Relaxed structures: ScInSe3

Biaxial strain was applied to ScInSe3 in the (001) plane. Positive strain is tensile. Indices refer to the conventional cell of the ordered crystal (I-4m2). The atoms and the rest of the lattice relaxed, so that the only stress is the imposed one.

ScInSe3 (I-4m2), unstable to distortion according to a learned potential, relaxed in PBEsol (VASP):
{"group": "I-4m2", "cell": {"a": 3.869, "c": 17.236}, "sites": [["In", "2b", 0, 0, 0.5], ["Sc", "2c", 0, 0.5, 0.25], ["Se", "2d", 0, 0.5, 0.75], ["Se", "4f", 0, 0.5, 0.096]]}

ScInSe3 (I-4m2), -3% biaxial strain in the (001) plane, relaxed in PBEsol (VASP):
{"group": "I-4m2", "cell": {"a": 3.754, "c": 17.49}, "sites": [["In", "2b", 0, 0, 0.5], ["Sc", "2c", 0, 0.5, 0.25], ["Se", "2d", 0, 0.5, 0.75], ["Se", "4f", 0, 0.5, 0.0974]]}

ScInSe3 (I-4m2), -1.5% biaxial strain in the (001) plane, relaxed in PBEsol (VASP):
{"group": "I-4m2", "cell": {"a": 3.812, "c": 17.369}, "sites": [["In", "2b", 0, 0, 0.5], ["Sc", "2c", 0, 0.5, 0.25], ["Se", "2d", 0, 0.5, 0.75], ["Se", "4f", 0, 0.5, 0.0967]]}

ScInSe3 (I-4m2), +1.5% biaxial strain in the (001) plane, relaxed in PBEsol (VASP):
{"group": "I-4m2", "cell": {"a": 3.928, "c": 17.104}, "sites": [["In", "2b", 0, 0, 0.5], ["Sc", "2c", 0, 0.5, 0.25], ["Se", "2d", 0, 0.5, 0.75], ["Se", "4f", 0, 0.5, 0.0953]]}

ScInSe3 (I-4m2), +3% biaxial strain in the (001) plane, relaxed in PBEsol (VASP):
{"group": "I-4m2", "cell": {"a": 3.986, "c": 16.985}, "sites": [["In", "2b", 0, 0, 0.5], ["Sc", "2c", 0, 0.5, 0.25], ["Se", "2d", 0, 0.5, 0.75], ["Se", "4f", 0, 0.5, 0.0945]]}

ScInSe3 (I-4m2), +3% biaxial strain in the (001) plane, other dimensions held, relaxed in PBEsol (VASP):
{"group": "I-4m2", "cell": {"a": 3.986, "c": 17.235}, "sites": [["In", "2b", 0, 0, 0.5], ["Sc", "2c", 0, 0.5, 0.25], ["Se", "2d", 0, 0.5, 0.75], ["Se", "4f", 0, 0.5, 0.0946]]}
